Relaxed point defects in Te2ZnGe (P3m1)

Each is one defect in a periodic cell, named by the atoms that it adds and removes. Nearby atoms may have rearranged, and its site needn't be the most stable one. Unless it was free, the lattice is the bulk crystal's, which may come from another functional.

One interstitial H atom (Ge14HTe28Zn14, charge +1), loosely relaxed in r2SCAN+rVV10:
57
Lattice="-8.4979 -7.3594 0 -10.6223 3.6797 0 0 0 -14.2183" pbc="T T T"
Te -14.828 -3.694 -14.195
Te -10.585 -3.688 -14.191
Te -6.342 -3.697 -14.188
Te -12.705 -0.013 -14.204
Te -8.462 -0.009 -14.186
Te -4.201 -0.022 -14.179
Te -10.582 3.665 -14.188
Zn -12.717 -4.916 -13.205
Zn -8.467 -4.903 -13.211
Zn -14.84 -1.222 -13.213
Zn -10.586 -1.229 -13.207
Zn -6.35 -1.238 -13.208
Zn -2.093 -1.235 -13.199
Zn -8.465 2.444 -13.212
Te -12.743 -4.927 -10.569
Te -8.493 -4.922 -10.576
Te -10.616 -1.263 -10.57
Te -6.362 -1.254 -10.564
Te -2.121 -1.266 -10.566
Te -14.849 -1.248 -10.578
Te -8.478 2.423 -10.576
Zn -16.986 -2.472 -9.757
Zn -10.606 1.202 -9.75
Zn -10.614 -6.159 -9.75
Zn -12.739 -2.473 -9.683
Zn -8.485 -2.47 -9.69
Zn -4.248 -2.48 -9.683
Zn -6.363 1.198 -9.69
Te -10.701 -6.126 -7.088
Te -16.967 -2.44 -7.091
Te -10.647 1.14 -7.077
Te -12.757 -2.471 -7.012
Te -4.309 -2.498 -7.008
Te -8.519 -2.412 -7.019
Te -6.356 1.206 -7.019
Ge -0.03 -0.016 -6.416
Ge -14.835 -3.704 -5.54
Ge -10.608 -3.563 -5.543
Ge -6.466 -3.58 -5.515
Ge -4.33 -0.068 -5.527
Ge -12.888 -0.01 -5.52
Ge -8.435 0.057 -5.532
H -0.014 -0.012 -4.856
Te -12.764 -4.903 -3.587
Te -14.867 -1.22 -3.579
Te -10.627 -1.231 -3.578
Te -6.381 -1.217 -3.582
Te -2.16 -1.242 -3.553
Te -8.473 2.464 -3.555
Te -8.518 -4.874 -3.546
Ge -10.668 -6.085 -2.124
Ge -8.552 -2.451 -2.101
Ge -17.046 -2.384 -2.117
Ge -12.769 -2.406 -2.116
Ge -4.233 -2.385 -2.105
Ge -10.643 1.296 -2.118
Ge -6.413 1.338 -2.089

One interstitial H atom (Ge14HTe28Zn14, charge -1), loosely relaxed in r2SCAN+rVV10:
57
Lattice="-8.4979 -7.3594 0 -10.6223 3.6797 0 0 0 -14.2183" pbc="T T T"
Te -14.826 -3.739 -14.207
Te -6.333 -3.736 -14.196
Te -10.529 3.579 -13.832
Zn -12.695 -4.966 -13.264
Zn -10.58 -1.259 -13.268
Zn -8.466 -4.9 -13.205
Zn -14.821 -1.266 -13.239
Zn -6.342 -1.257 -13.242
Zn -2.129 -1.323 -13.167
Zn -8.353 2.347 -13.116
Te -12.717 -4.976 -10.618
Te -8.503 -4.939 -10.559
Te -14.868 -1.304 -10.594
Te -10.611 -1.28 -10.615
Te -6.357 -1.285 -10.593
Te -2.131 -1.307 -10.533
Te -8.456 2.381 -10.5
Zn -10.614 -6.199 -9.682
Zn -17.001 -2.496 -9.697
Zn -12.727 -2.524 -9.738
Zn -8.491 -2.478 -9.692
Zn -4.255 -2.532 -9.692
Zn -10.607 1.157 -9.692
Zn -6.319 1.169 -9.686
Te -10.648 -6.102 -7.053
Te -17.037 -2.451 -7.057
Te -12.762 -2.466 -7.095
Te -4.298 -2.48 -7.075
Te -8.519 -2.437 -7.054
Te -10.661 1.238 -7.058
Te -6.426 1.227 -7.072
Ge -8.556 -7.279 -5.675
Ge -12.791 0.022 -5.693
Ge -8.549 0.045 -5.654
Ge -4.271 0.033 -5.657
Ge -14.879 -3.673 -5.649
Ge -6.435 -3.639 -5.644
Ge -10.664 -3.529 -5.528
Te -2.391 -1.285 -3.788
Te -12.715 -4.908 -3.656
Te -8.462 -4.842 -3.688
Te -10.649 -1.195 -3.655
Te -8.36 2.512 -3.667
Te -14.856 -1.222 -3.632
Te -6.431 -1.201 -3.642
H -0.261 -0.004 -2.492
Ge -10.52 -6.235 -2.335
Ge -16.94 -2.354 -2.211
Ge -12.714 -2.39 -2.208
Ge -8.595 -2.353 -2.222
Ge -4.355 -2.401 -2.199
Ge -6.362 1.298 -2.193
Ge -10.689 2.08 -2.122
Te -10.575 -3.728 -0.015
Te -12.715 -0.059 -0.001
Te -4.181 -0.071 -0.002
Te -8.437 -0.04 -0.007

One interstitial H atom (Ge14HTe28Zn14, atomic moments summing to 0.6 μB), loosely relaxed in r2SCAN+rVV10:
57
Lattice="-8.4979 -7.3594 0 -10.6223 3.6797 0 0 0 -14.2183" pbc="T T T"
Te -14.856 -3.694 -14.201
Te -10.579 -3.7 -14.183
Te -6.366 -3.698 -14.168
Te -12.701 0.002 -14.195
Te -8.457 0.003 -14.175
Te -4.199 -0.03 -14.162
Te -10.587 3.668 -14.162
Zn -12.733 -4.906 -13.241
Zn -8.472 -4.915 -13.155
Zn -14.839 -1.218 -13.245
Zn -10.586 -1.238 -13.229
Zn -6.351 -1.238 -13.197
Zn -2.088 -1.23 -13.163
Zn -8.477 2.447 -13.17
Te -12.776 -4.908 -10.606
Te -10.602 -1.279 -10.591
Te -14.843 -1.23 -10.608
Te -8.499 -4.944 -10.51
Te -6.367 -1.253 -10.549
Te -2.103 -1.248 -10.518
Te -8.497 2.428 -10.526
Zn -10.677 -6.128 -9.693
Zn -16.945 -2.459 -9.696
Zn -12.741 -2.463 -9.69
Zn -8.485 -2.477 -9.653
Zn -4.243 -2.471 -9.674
Zn -10.607 1.16 -9.688
Zn -6.37 1.203 -9.67
Te -10.853 -6.01 -7.063
Te -16.833 -2.377 -7.058
Te -8.489 -2.47 -6.992
Te -12.782 -2.445 -7.014
Te -4.268 -2.448 -7.005
Te -10.629 0.963 -7.047
Te -6.395 1.216 -7.004
Ge -0.048 -0.022 -6.682
Ge -10.659 -3.577 -5.558
Ge -14.849 -3.665 -5.539
Ge -6.379 -3.611 -5.531
Ge -12.848 -0.017 -5.536
Ge -8.446 -0.012 -5.537
Ge -4.335 -0.002 -5.541
H -0.02 -0.006 -5.101
Te -12.749 -4.892 -3.565
Te -8.511 -4.892 -3.578
Te -14.87 -1.227 -3.554
Te -10.623 -1.223 -3.553
Te -6.372 -1.233 -3.556
Te -2.146 -1.228 -3.567
Te -8.492 2.457 -3.574
Ge -10.647 -6.085 -2.132
Ge -8.516 -2.481 -2.114
Ge -17.049 -2.405 -2.133
Ge -12.756 -2.402 -2.113
Ge -4.206 -2.365 -2.102
Ge -10.643 1.29 -2.129
Ge -6.443 1.322 -2.105
